Relaxed crystal structures

K2(HCO3)F·H2O (P21/m), relaxed in r2SCAN+rVV10:
{"group": "P2_1/m", "cell": {"a": 5.401, "b": 7.046, "c": 7.398, "beta": 105.63}, "sites": [["K", "4f", 0.205, 0.0033, 0.2655], ["H", "2e", 0.2894, 0.25, 0.8563], ["H", "2e", 0.2906, 0.25, 0.6446], ["H", "2e", 0.6899, 0.25, 0.3923], ["C", "2e", 0.6921, 0.25, 0.13], ["O", "2e", 0.176, 0.25, 0.7268], ["O", "2e", 0.4505, 0.25, 0.0874], ["O", "2e", 0.8196, 0.25, 0.3163], ["O", "2e", 0.8339, 0.25, 0.0208], ["F", "2e", 0.5017, 0.25, 0.5099]]}

K2H2C(OH)2 (P-1), relaxed in r2SCAN+rVV10:
{"group": "P-1", "cell": {"a": 10.351, "b": 10.491, "c": 7.541, "alpha": 88.39, "beta": 91.23, "gamma": 119.23}, "sites": [["K", "2i", 0.5029, 0.3618, 0.1185], ["K", "2i", 0.641, 0.1387, 0.1287], ["K", "2i", 0.8572, 0.4915, 0.1213], ["K", "2i", 0.4993, 0.3589, 0.6185], ["K", "2i", 0.6398, 0.1384, 0.6291], ["K", "2i", 0.8574, 0.4882, 0.6222], ["O", "2i", 0.3065, 0.4594, 0.1342], ["O", "2i", 0.5437, 0.8493, 0.1255], ["O", "2i", 0.1448, 0.6986, 0.1212], ["O", "2i", 0.3042, 0.4578, 0.6309], ["O", "2i", 0.5426, 0.8488, 0.6274], ["O", "2i", 0.1442, 0.6985, 0.6213], ["H", "2i", 0.2346, 0.3588, 0.1581], ["H", "2i", 0.6472, 0.8771, 0.1217], ["H", "2i", 0.1068, 0.7661, 0.1133], ["H", "2i", 0.2291, 0.3565, 0.636], ["H", "2i", 0.6463, 0.8774, 0.6276], ["H", "2i", 0.1066, 0.7664, 0.6155], ["C", "2i", 0.0467, 0.0262, 0.0833], ["C", "2i", 0.9539, 0.9811, 0.2492], ["C", "2i", 0.0465, 0.0212, 0.4172], ["H", "2i", 0.1149, 0.1457, 0.0761], ["H", "2i", 0.1252, 0.9839, 0.0904], ["H", "2i", 0.8786, 0.8625, 0.2488], ["H", "2i", 0.8828, 0.0318, 0.2474], ["H", "2i", 0.1243, 0.1394, 0.4163], ["H", "2i", 0.1145, 0.967, 0.4203]]}

K2H6C3(HCO3)2 (C2/c), relaxed in r2SCAN+rVV10:
{"group": "C2/c", "cell": {"a": 12.849, "b": 9.029, "c": 7.526, "beta": 91.81}, "sites": [["K", "8f", 0.2555, 0.2556, 0.2439], ["C", "8f", 0.1516, 0.4981, -0.0046], ["O", "8f", 0.1033, 0.6311, -0.0098], ["O", "8f", 0.0982, 0.3808, 0.0034], ["O", "8f", 0.2493, 0.5024, -0.0078], ["H", "8f", 0.0248, 0.6203, -0.0077], ["C", "4e", 0, 0.0486, 0.25], ["C", "8f", 0.001, 0.9549, 0.0842], ["H", "8f", 0.0677, 0.1225, 0.255], ["H", "8f", 0.0706, 0.8851, 0.0872], ["H", "8f", 0.9346, 0.8791, 0.0811]]}

K2H2C(CO3) (Cmcm), relaxed in r2SCAN+rVV10:
{"group": "Cmcm", "cell": {"a": 18.581, "b": 10.915, "c": 7.4}, "sites": [["K", "8e", 0.2193, 0, 0], ["K", "16h", 0.1108, 0.334, -0.001], ["C", "4c", 0, 0.4549, 0.25], ["C", "8g", 0.2282, 0.7743, 0.25], ["O", "4c", 0, 0.3357, 0.25], ["O", "8g", 0.0605, 0.513, 0.25], ["O", "8g", 0.1664, 0.8308, 0.25], ["O", "8g", 0.2867, 0.8379, 0.25], ["O", "8g", 0.2298, 0.6561, 0.25], ["C", "4c", 0, 0.9595, 0.25], ["C", "8f", 0, 0.0378, 0.084], ["H", "8g", 0.0478, 0.9005, 0.25], ["H", "16h", 0.0471, 0.0987, 0.0855]]}

K2H2C(CO3) (P-1), relaxed in r2SCAN+rVV10:
{"group": "P-1", "cell": {"a": 10.425, "b": 10.483, "c": 7.517, "alpha": 90.05, "beta": 90.69, "gamma": 119.37}, "sites": [["K", "2i", 0.4225, 0.2399, 0.0364], ["K", "2i", 0.7523, 0.1944, 0.0386], ["K", "2i", 0.8166, 0.5724, 0.0398], ["K", "2i", 0.4207, 0.1834, 0.5367], ["K", "2i", 0.8165, 0.2417, 0.5365], ["K", "2i", 0.7474, 0.5521, 0.5408], ["C", "2i", 0.471, 0.0002, 0.2506], ["C", "2i", -0.0002, 0.4645, 0.251], ["C", "2i", 0.5265, 0.527, 0.2482], ["O", "2i", 0.3437, 0.9951, 0.2486], ["O", "2i", 0.002, 0.3415, 0.2493], ["O", "2i", 0.653, 0.6466, 0.2528], ["O", "2i", 0.5829, 0.1083, 0.3274], ["O", "2i", 0.8913, 0.4711, 0.3223], ["O", "2i", 0.511, 0.4105, 0.3257], ["O", "2i", 0.4857, 0.8976, 0.1753], ["O", "2i", 0.1059, 0.58, 0.181], ["O", "2i", 0.4157, 0.5248, 0.1673], ["C", "2i", 0.0446, 0.0273, 0.0851], ["C", "2i", 0.9507, 0.9805, 0.2492], ["C", "2i", 0.0445, 0.0284, 0.4167], ["H", "2i", 0.1092, 0.1474, 0.0841], ["H", "2i", 0.1248, 0.9883, 0.0951], ["H", "2i", 0.8792, 0.8614, 0.249], ["H", "2i", 0.8771, 0.028, 0.2478], ["H", "2i", 0.1074, 0.1484, 0.4217], ["H", "2i", 0.1266, 0.9919, 0.4086]]}

K8HC13O(OH)7 (P-1), relaxed in r2SCAN+rVV10:
{"group": "P-1", "cell": {"a": 40.231, "b": 5.542, "c": 4.244, "alpha": 103.76, "beta": 90.4, "gamma": 91.93}, "sites": [["C", "2i", 0, -0.0002, 0.1663], ["C", "2i", 0.0191, 0.1834, 0.3909], ["C", "2i", 0.0191, 0.1837, 0.7247], ["C", "2i", 0.0382, 0.3655, 0.282], ["C", "2i", 0.0381, 0.3673, 0.9486], ["C", "2i", 0.0575, 0.5473, 0.5061], ["C", "2i", 0.0573, 0.5497, 0.8391], ["C", "2i", 0.0773, 0.7266, 0.3958], ["C", "2i", 0.0776, 0.7291, 0.0623], ["C", "2i", 0.0976, 0.904, 0.6161], ["C", "2i", 0.0993, 0.896, 0.9488], ["C", "2i", 0.1238, 0.0437, 0.1699], ["C", "2i", 0.1182, 0.07, 0.4982], ["O", "2i", 0.1519, 0.1328, 0.0814], ["H", "2i", 0.1346, 0.1944, 0.6684], ["K", "2i", 0.1513, 0.598, 0.2788], ["K", "2i", 0.1984, 0.194, 0.6297], ["K", "2i", 0.2437, 0.6274, 0.2872], ["K", "2i", 0.291, 0.2137, 0.6413], ["K", "2i", 0.3372, 0.6489, 0.2992], ["K", "2i", 0.3844, 0.2359, 0.6543], ["K", "2i", 0.4303, 0.6733, 0.3093], ["K", "2i", 0.478, 0.2611, 0.676], ["O", "2i", 0.1941, 0.6842, 0.79], ["O", "2i", 0.2418, 0.1338, 0.1333], ["O", "2i", 0.2878, 0.7027, 0.7913], ["O", "2i", 0.3352, 0.1574, 0.1495], ["O", "2i", 0.3816, 0.7249, 0.8016], ["O", "2i", 0.4294, 0.1845, 0.1677], ["O", "2i", 0.4753, 0.7399, 0.8048], ["H", "2i", 0.1809, 0.826, 0.8833], ["H", "2i", 0.2292, -0.0135, 1.0198], ["H", "2i", 0.2762, 0.8468, 0.907], ["H", "2i", 0.3235, 0.0083, 0.0286], ["H", "2i", 0.3706, 0.8701, 0.9225], ["H", "2i", 0.4192, 0.0326, 0.0374], ["H", "2i", 0.4683, 0.8949, 0.9406]]}

K9HC13O(OH)8 (P-1), relaxed in r2SCAN+rVV10:
{"group": "P-1", "cell": {"a": 44.115, "b": 5.531, "c": 4.24, "alpha": 104.05, "beta": 90.19, "gamma": 92.33}, "sites": [["C", "2i", 0, 0.9998, 0.1663], ["C", "2i", 0.0175, 0.1842, 0.3916], ["C", "2i", 0.0175, 0.1846, 0.7254], ["C", "2i", 0.035, 0.3673, 0.2835], ["C", "2i", 0.035, 0.369, 0.9501], ["C", "2i", 0.0528, 0.5498, 0.5082], ["C", "2i", 0.0526, 0.5523, 0.8413], ["C", "2i", 0.0709, 0.7299, 0.3986], ["C", "2i", 0.0712, 0.7322, 0.065], ["C", "2i", 0.0896, 0.9082, 0.6195], ["C", "2i", 0.0911, 0.8999, 0.952], ["C", "2i", 0.1136, 0.0483, 0.1733], ["C", "2i", 0.1085, 0.0751, 0.5022], ["O", "2i", 0.1393, 0.1375, 0.0845], ["H", "2i", 0.1235, 0.1999, 0.6729], ["K", "2i", 0.1388, 0.6043, 0.2836], ["K", "2i", 0.1818, 0.2015, 0.632], ["K", "2i", 0.2233, 0.6378, 0.2903], ["K", "2i", 0.2663, 0.2262, 0.6422], ["K", "2i", 0.3089, 0.6647, 0.3017], ["K", "2i", 0.3515, 0.2551, 0.6548], ["K", "2i", 0.3945, 0.6958, 0.3141], ["K", "2i", 0.4364, 0.285, 0.6705], ["K", "2i", 0.4799, 0.7262, 0.3187], ["O", "2i", 0.1779, 0.692, 0.7942], ["O", "2i", 0.2215, 0.1434, 0.1344], ["O", "2i", 0.2636, 0.7159, 0.7945], ["O", "2i", 0.3066, 0.1719, 0.1488], ["O", "2i", 0.3494, 0.7453, 0.8053], ["O", "2i", 0.392, 0.2039, 0.1638], ["O", "2i", 0.4355, 0.7738, 0.8138], ["O", "2i", 0.4775, 0.2451, 0.187], ["H", "2i", 0.1658, 0.8336, 0.888], ["H", "2i", 0.2099, 0.9949, 0.0212], ["H", "2i", 0.2529, 0.8597, 0.9101], ["H", "2i", 0.2958, 0.0218, 0.0291], ["H", "2i", 0.3388, 0.8888, 0.9239], ["H", "2i", 0.3818, 0.0521, 0.04], ["H", "2i", 0.4261, 0.9203, 0.9411], ["H", "2i", 0.471, 0.0851, 0.0493]]}

K9HC13O(OH)8 (P-1), relaxed in r2SCAN:
{"group": "P-1", "cell": {"a": 45.331, "b": 5.602, "c": 4.245, "alpha": 104.13, "beta": 90.09, "gamma": 93.45}, "sites": [["C", "2i", 0, 0.9998, 0.1663], ["C", "2i", 0.0182, 0.1772, 0.3903], ["C", "2i", 0.0182, 0.1777, 0.7241], ["C", "2i", 0.0366, 0.3523, 0.2804], ["C", "2i", 0.0365, 0.3541, 0.947], ["C", "2i", 0.0554, 0.5252, 0.5029], ["C", "2i", 0.0552, 0.5278, 0.836], ["C", "2i", 0.0746, 0.6943, 0.3904], ["C", "2i", 0.075, 0.6968, 0.0571], ["C", "2i", 0.0944, 0.861, 0.6086], ["C", "2i", 0.0958, 0.8535, 0.9412], ["C", "2i", 0.1187, -0.0069, 0.16], ["C", "2i", 0.1141, 0.0176, 0.4887], ["O", "2i", 0.144, 0.0803, 0.0704], ["H", "2i", 0.1297, 0.1335, 0.6577], ["K", "2i", 0.1418, 0.545, 0.2723], ["K", "2i", 0.1859, 0.1504, 0.6218], ["K", "2i", 0.2263, 0.5905, 0.2792], ["K", "2i", 0.269, 0.1863, 0.6336], ["K", "2i", 0.311, 0.6303, 0.2934], ["K", "2i", 0.3532, 0.2285, 0.6493], ["K", "2i", 0.3955, 0.6747, 0.309], ["K", "2i", 0.4371, 0.2714, 0.6679], ["K", "2i", 0.4799, 0.7187, 0.3176], ["O", "2i", 0.1814, 0.6338, 0.7794], ["O", "2i", 0.2251, 0.0987, 0.1261], ["O", "2i", 0.2663, 0.6713, 0.7817], ["O", "2i", 0.3091, 0.1411, 0.1444], ["O", "2i", 0.3512, 0.7144, 0.7957], ["O", "2i", 0.3934, 0.1867, 0.163], ["O", "2i", 0.4362, 0.7558, 0.807], ["O", "2i", 0.4779, 0.241, 0.1886], ["H", "2i", 0.1704, 0.7754, 0.876], ["H", "2i", 0.2141, 0.9493, 0.0114], ["H", "2i", 0.2565, 0.814, 0.8995], ["H", "2i", 0.299, -0.0103, 0.022], ["H", "2i", 0.3415, 0.8568, 0.9168], ["H", "2i", 0.3841, 0.0337, 0.0361], ["H", "2i", 0.4278, 0.9014, 0.9369], ["H", "2i", 0.4724, 0.0812, 0.0491]]}

KHC2O (P1), relaxed in r2SCAN+rVV10:
{"group": "P1", "cell": {"a": 42.804, "b": 5.509, "c": 4.247, "alpha": 103.79, "beta": 90.45, "gamma": 88.19}, "sites": [["C", "1a", 0, 0, 0.1663], ["C", "1a", 0, 0.0002, 0.8335], ["C", "1a", 0.0181, 0.1737, 0.3878], ["C", "1a", 0.0181, 0.1741, 0.7214], ["C", "1a", 0.0363, 0.3462, 0.2759], ["C", "1a", 0.0362, 0.348, 0.9425], ["C", "1a", 0.0546, 0.518, 0.4968], ["C", "1a", 0.0544, 0.5205, 0.8299], ["C", "1a", 0.0734, 0.6869, 0.3832], ["C", "1a", 0.0737, 0.6891, 0.0497], ["C", "1a", 0.0927, 0.8536, 0.6004], ["C", "1a", 0.0943, 0.8444, 0.9325], ["C", "1a", 0.1175, 0.9786, 0.1496], ["C", "1a", 0.1122, 0.0087, 0.4789], ["C", "1a", 0.9819, 0.8264, 0.6119], ["C", "1a", 0.9819, 0.8265, 0.2784], ["C", "1a", 0.9639, 0.6532, 0.7237], ["C", "1a", 0.9638, 0.6531, 0.0573], ["C", "1a", 0.9457, 0.4795, 0.1693], ["C", "1a", 0.9457, 0.4796, 0.5022], ["C", "1a", 0.9276, 0.3056, 0.9476], ["C", "1a", 0.9276, 0.3062, 0.6142], ["C", "1a", 0.9095, 0.1322, 0.059], ["C", "1a", 0.9094, 0.1338, 0.3934], ["C", "1a", 0.8911, 0.9603, 0.8378], ["C", "1a", 0.8909, 0.9631, 0.506], ["C", "1a", 0.8716, 0.794, 0.9514], ["C", "1a", 0.8718, 0.7965, 0.2861], ["C", "1a", 0.852, 0.6338, 0.3985], ["C", "1a", 0.8506, 0.6417, 0.7361], ["C", "1a", 0.8264, 0.5187, 0.8698], ["C", "1a", 0.8312, 0.4903, 0.1821], ["O", "1a", 0.1441, 0.051, 0.0564], ["O", "1a", 0.7997, 0.4483, 0.7256], ["H", "1a", 0.1279, 0.1238, 0.6461], ["H", "1a", 0.8152, 0.378, 0.2759], ["K", "1a", 0.1432, 0.5186, 0.2568], ["K", "1a", 0.1878, 0.0887, 0.5985], ["K", "1a", 0.2304, 0.5, 0.2506], ["K", "1a", 0.2748, 0.0609, 0.596], ["K", "1a", 0.3183, 0.474, 0.249], ["K", "1a", 0.3628, 0.0358, 0.5953], ["K", "1a", 0.4059, 0.4511, 0.2454], ["K", "1a", 0.4508, 0.0136, 0.6038], ["K", "1a", 0.7998, 0.9682, 0.6157], ["K", "1a", 0.7555, 0.399, 0.2501], ["K", "1a", 0.7126, 0.9866, 0.5991], ["K", "1a", 0.6681, 0.4247, 0.2534], ["K", "1a", 0.6245, 0.0119, 0.601], ["K", "1a", 0.58, 0.4496, 0.2541], ["K", "1a", 0.5369, 0.0344, 0.6046], ["K", "1a", 0.492, 0.472, 0.2458], ["O", "1a", 0.1837, 0.5825, 0.7601], ["O", "1a", 0.2287, 0.0054, 0.0958], ["O", "1a", 0.2719, 0.5535, 0.7477], ["O", "1a", 0.3165, 0.9815, 0.0984], ["O", "1a", 0.3601, 0.5283, 0.7444], ["O", "1a", 0.4051, 0.9605, 0.1025], ["O", "1a", 0.4482, 0.4957, 0.7334], ["O", "1a", 0.7595, 0.9038, 0.1059], ["O", "1a", 0.7146, 0.4804, 0.7513], ["O", "1a", 0.6712, 0.9325, 0.1024], ["O", "1a", 0.6266, 0.5037, 0.751], ["O", "1a", 0.5829, 0.9576, 0.1054], ["O", "1a", 0.5379, 0.5243, 0.747], ["O", "1a", 0.4948, 0.9904, 0.1164], ["H", "1a", 0.1712, 0.7308, 0.8559], ["H", "1a", 0.2165, 0.8651, 0.984], ["H", "1a", 0.2608, 0.7031, 0.8655], ["H", "1a", 0.3052, 0.839, 0.9789], ["H", "1a", 0.3495, 0.6785, 0.8668], ["H", "1a", 0.3951, 0.8147, 0.9739], ["H", "1a", 0.4412, 0.6539, 0.8705], ["H", "1a", 0.771, 0.7558, 0.9914], ["H", "1a", 0.7261, 0.6221, 0.8688], ["H", "1a", 0.682, 0.7824, 0.983], ["H", "1a", 0.6376, 0.6472, 0.8715], ["H", "1a", 0.5933, 0.8066, 0.9822], ["H", "1a", 0.5476, 0.6712, 0.8766], ["H", "1a", 0.5014, 0.8314, 0.9784]]}

KHC2O (P-1), relaxed in r2SCAN+rVV10:
{"group": "P-1", "cell": {"a": 43.193, "b": 5.472, "c": 4.248, "alpha": 104.17, "beta": 87.65, "gamma": 89}, "sites": [["C", "2i", 0.0091, 0.0868, 0.9402], ["C", "2i", 0.0091, 0.0867, 0.6066], ["C", "2i", 0.0273, 0.2605, 0.4867], ["C", "2i", 0.0273, 0.2605, 0.1539], ["C", "2i", 0.0455, 0.4346, 0.7005], ["C", "2i", 0.0455, 0.4341, 0.0338], ["C", "2i", 0.0637, 0.6081, 0.5811], ["C", "2i", 0.0638, 0.6064, 0.2467], ["C", "2i", 0.0822, 0.7798, 0.7943], ["C", "2i", 0.0824, 0.777, 0.1259], ["C", "2i", 0.1018, 0.9457, 0.6718], ["C", "2i", 0.1016, 0.9433, 0.3372], ["C", "2i", 0.1215, 0.1052, 0.2157], ["C", "2i", 0.1229, 0.0971, 0.8774], ["C", "2i", 0.1472, 0.2186, 0.7318], ["C", "2i", 0.1425, 0.2476, 0.4224], ["O", "2i", 0.1738, 0.287, 0.8628], ["H", "2i", 0.1586, 0.3585, 0.3208], ["K", "2i", 0.1735, 0.7701, 0.9705], ["K", "2i", 0.2178, 0.3386, 0.3129], ["K", "2i", 0.2604, 0.7531, 0.9458], ["K", "2i", 0.3046, 0.3136, 0.2665], ["K", "2i", 0.348, 0.7288, 0.9005], ["K", "2i", 0.3922, 0.2898, 0.2225], ["K", "2i", 0.435, 0.707, 0.8537], ["K", "2i", 0.4796, 0.2685, 0.1878], ["O", "2i", 0.2138, 0.8357, 0.4604], ["O", "2i", 0.2584, 0.2566, 0.7916], ["O", "2i", 0.3016, 0.8082, 0.4216], ["O", "2i", 0.3459, 0.2344, 0.7484], ["O", "2i", 0.3893, 0.7845, 0.3757], ["O", "2i", 0.434, 0.2144, 0.7088], ["O", "2i", 0.4768, 0.7524, 0.3208], ["H", "2i", 0.2021, 0.9837, 0.5821], ["H", "2i", 0.2467, 0.1148, 0.6794], ["H", "2i", 0.2905, 0.9584, 0.5469], ["H", "2i", 0.3346, 0.0907, 0.6335], ["H", "2i", 0.3786, 0.9353, 0.5038], ["H", "2i", 0.4239, 0.0677, 0.5849], ["H", "2i", 0.4696, 0.9117, 0.4618]]}

K8HC15O(OH)7 (P-1), relaxed in r2SCAN+rVV10:
{"group": "P-1", "cell": {"a": 42.382, "b": 5.472, "c": 4.249, "alpha": 104.34, "beta": 90.44, "gamma": 89.52}, "sites": [["C", "2i", 0, 0, 0.1669], ["C", "2i", 0.0186, 0.1768, 0.7241], ["C", "2i", 0.0185, 0.1767, 0.3909], ["C", "2i", 0.0371, 0.3541, 0.9485], ["C", "2i", 0.0371, 0.3536, 0.2816], ["C", "2i", 0.0557, 0.5309, 0.8398], ["C", "2i", 0.0557, 0.5292, 0.5052], ["C", "2i", 0.0745, 0.7056, 0.0635], ["C", "2i", 0.0747, 0.7029, 0.3954], ["C", "2i", 0.0945, 0.875, 0.9524], ["C", "2i", 0.0943, 0.8724, 0.6178], ["C", "2i", 0.1146, 0.0376, 0.5078], ["C", "2i", 0.116, 0.03, 0.1701], ["C", "2i", 0.1407, 0.1556, 0.0386], ["C", "2i", 0.136, 0.1834, 0.7263], ["O", "2i", 0.1678, 0.229, 0.1843], ["H", "2i", 0.1524, 0.2972, 0.6343], ["K", "2i", 0.1676, 0.7122, 0.2904], ["K", "2i", 0.2127, 0.2882, 0.6574], ["K", "2i", 0.2561, 0.7104, 0.3139], ["K", "2i", 0.3011, 0.2785, 0.6588], ["K", "2i", 0.3452, 0.7014, 0.3169], ["K", "2i", 0.3902, 0.2702, 0.6629], ["K", "2i", 0.4338, 0.6952, 0.3179], ["K", "2i", 0.4792, 0.2646, 0.6763], ["O", "2i", 0.2086, 0.785, 0.8028], ["O", "2i", 0.254, 0.2135, 0.1581], ["O", "2i", 0.298, 0.7726, 0.8127], ["O", "2i", 0.343, 0.2065, 0.1632], ["O", "2i", 0.3872, 0.7644, 0.815], ["O", "2i", 0.4327, 0.2022, 0.172], ["O", "2i", 0.4764, 0.7481, 0.8084], ["H", "2i", 0.1967, 0.931, 0.9185], ["H", "2i", 0.2421, 0.0693, 0.0395], ["H", "2i", 0.2867, 0.9211, 0.9318], ["H", "2i", 0.3316, 0.0606, 0.0421], ["H", "2i", 0.3763, 0.9136, 0.9372], ["H", "2i", 0.4224, 0.0535, 0.0427], ["H", "2i", 0.469, 0.9063, 0.9452]]}

K8HC13O(OH)7 (P-1), relaxed in r2SCAN+rVV10:
{"group": "P-1", "cell": {"a": 40.868, "b": 5.474, "c": 4.247, "alpha": 104.52, "beta": 90.39, "gamma": 92.12}, "sites": [["C", "2i", 0.0001, 0.0001, 0.1663], ["C", "2i", 0.0193, 0.1841, 0.3936], ["C", "2i", 0.0193, 0.1836, 0.7271], ["C", "2i", 0.0386, 0.3676, 0.2878], ["C", "2i", 0.0387, 0.3659, 0.9533], ["C", "2i", 0.0582, 0.5494, 0.5146], ["C", "2i", 0.0584, 0.5467, 0.8461], ["C", "2i", 0.079, 0.726, 0.4063], ["C", "2i", 0.0788, 0.7234, 0.0715], ["C", "2i", 0.0999, 0.8963, 0.9645], ["C", "2i", 0.1014, 0.8888, 0.627], ["C", "2i", 0.1271, 0.0237, 0.4985], ["C", "2i", 0.1221, 0.0503, 0.1863], ["O", "2i", 0.1552, 0.1065, 0.6477], ["H", "2i", 0.1391, 0.17, 0.0962], ["K", "2i", 0.1549, 0.5897, 0.7538], ["K", "2i", 0.2017, 0.1824, 0.1256], ["K", "2i", 0.2467, 0.6209, 0.7872], ["K", "2i", 0.2935, 0.2057, 0.1365], ["K", "2i", 0.3393, 0.6453, 0.7999], ["K", "2i", 0.386, 0.2305, 0.1505], ["K", "2i", 0.4313, 0.6717, 0.8108], ["K", "2i", 0.4784, 0.2573, 0.1735], ["O", "2i", 0.1974, 0.6777, 0.271], ["O", "2i", 0.2447, 0.1232, 0.6306], ["O", "2i", 0.2902, 0.6988, 0.2909], ["O", "2i", 0.3371, 0.1495, 0.6452], ["O", "2i", 0.3829, 0.7237, 0.3031], ["O", "2i", 0.4302, 0.1784, 0.6639], ["O", "2i", 0.4755, 0.7397, 0.3064], ["H", "2i", 0.1851, 0.8196, 0.3857], ["H", "2i", 0.2322, 0.9743, 0.5106], ["H", "2i", 0.2785, 0.8433, 0.4087], ["H", "2i", 0.3251, 0.999, 0.523], ["H", "2i", 0.3716, 0.8692, 0.4239], ["H", "2i", 0.4195, 0.0254, 0.5336], ["H", "2i", 0.4679, 0.8958, 0.4424]]}

K9HC13O(OH)8 (P1), relaxed in r2SCAN+rVV10:
{"group": "P1", "cell": {"a": 44.142, "b": 5.495, "c": 4.239, "alpha": 104.13, "beta": 90.31, "gamma": 92.33}, "sites": [["C", "1a", 0, 0.9998, 0.1663], ["C", "1a", 0.0177, 0.1845, 0.3919], ["C", "1a", 0.0177, 0.185, 0.7258], ["C", "1a", 0.0354, 0.3678, 0.2841], ["C", "1a", 0.0353, 0.3696, 0.951], ["C", "1a", 0.0534, 0.5499, 0.509], ["C", "1a", 0.0533, 0.5524, 0.8424], ["C", "1a", 0.0719, 0.729, 0.3997], ["C", "1a", 0.0723, 0.7304, 0.0655], ["C", "1a", 0.0912, 0.9036, 0.6198], ["C", "1a", 0.093, 0.8934, 0.951], ["C", "1a", 0.1162, 0.0336, 0.171], ["C", "1a", 0.1111, 0.0651, 0.4999], ["C", "1a", 0.0001, 0.0002, 0.8333], ["C", "1a", 0.9824, 0.8154, 0.6075], ["C", "1a", 0.9824, 0.8151, 0.2739], ["C", "1a", 0.9648, 0.6316, 0.715], ["C", "1a", 0.9648, 0.6298, 0.0485], ["C", "1a", 0.947, 0.4477, 0.4896], ["C", "1a", 0.9472, 0.4452, 0.156], ["C", "1a", 0.9292, 0.2653, 0.5979], ["C", "1a", 0.929, 0.2613, 0.9305], ["C", "1a", 0.9114, 0.0799, 0.3738], ["C", "1a", 0.9101, 0.0851, 0.04], ["C", "1a", 0.889, 0.9212, 0.8142], ["C", "1a", 0.894, 0.9024, 0.4859], ["O", "1a", 0.1427, 0.1113, 0.0787], ["O", "1a", 0.8647, 0.8113, 0.8954], ["H", "1a", 0.1267, 0.1844, 0.6713], ["H", "1a", 0.8803, 0.7649, 0.3132], ["K", "1a", 0.137, 0.5761, 0.2877], ["K", "1a", 0.1824, 0.1666, 0.6179], ["K", "1a", 0.2223, 0.6057, 0.2854], ["K", "1a", 0.266, 0.1868, 0.6283], ["K", "1a", 0.3079, 0.6301, 0.2951], ["K", "1a", 0.3509, 0.2143, 0.6407], ["K", "1a", 0.3933, 0.6593, 0.308], ["K", "1a", 0.436, 0.2443, 0.6542], ["K", "1a", 0.4786, 0.6899, 0.3218], ["K", "1a", 0.5212, 0.2752, 0.6682], ["K", "1a", 0.5638, 0.721, 0.3361], ["K", "1a", 0.6063, 0.3066, 0.6829], ["K", "1a", 0.6492, 0.7531, 0.3513], ["K", "1a", 0.6913, 0.3398, 0.6993], ["K", "1a", 0.7348, 0.7892, 0.369], ["K", "1a", 0.7756, 0.377, 0.7219], ["K", "1a", 0.821, 0.8196, 0.3693], ["K", "1a", 0.8569, 0.3442, 0.753], ["O", "1a", 0.1802, 0.6658, 0.7862], ["O", "1a", 0.2247, 0.1036, 0.1239], ["O", "1a", 0.266, 0.6849, 0.7831], ["O", "1a", 0.3093, 0.1298, 0.1394], ["O", "1a", 0.3516, 0.714, 0.7952], ["O", "1a", 0.3943, 0.1596, 0.1532], ["O", "1a", 0.4369, 0.7444, 0.8089], ["O", "1a", 0.4795, 0.1903, 0.1671], ["O", "1a", 0.5221, 0.7753, 0.823], ["O", "1a", 0.5647, 0.2214, 0.1814], ["O", "1a", 0.6074, 0.8067, 0.8375], ["O", "1a", 0.6498, 0.2532, 0.1965], ["O", "1a", 0.6929, 0.8397, 0.8527], ["O", "1a", 0.7347, 0.2884, 0.215], ["O", "1a", 0.7791, 0.8773, 0.8652], ["O", "1a", 0.8187, 0.3317, 0.2526], ["H", "1a", 0.1672, 0.801, 0.8844], ["H", "1a", 0.2112, -0.0349, 0.0108], ["H", "1a", 0.2538, 0.8195, 0.9004], ["H", "1a", 0.2965, -0.0104, 0.0195], ["H", "1a", 0.3391, 0.8466, 0.9128], ["H", "1a", 0.3817, 0.0186, 0.0322], ["H", "1a", 0.4243, 0.8766, 0.9263], ["H", "1a", 0.4669, 0.0491, 0.0458], ["H", "1a", 0.5096, 0.9074, 0.9403], ["H", "1a", 0.5522, 0.0801, 0.06], ["H", "1a", 0.5948, 0.9387, 0.9548], ["H", "1a", 0.6373, 0.1117, 0.0749], ["H", "1a", 0.6803, 0.9713, 0.9705], ["H", "1a", 0.7224, 0.1459, 0.0919], ["H", "1a", 0.7666, 1.0073, 0.9875], ["H", "1a", 0.8084, 0.1824, 0.1189]]}
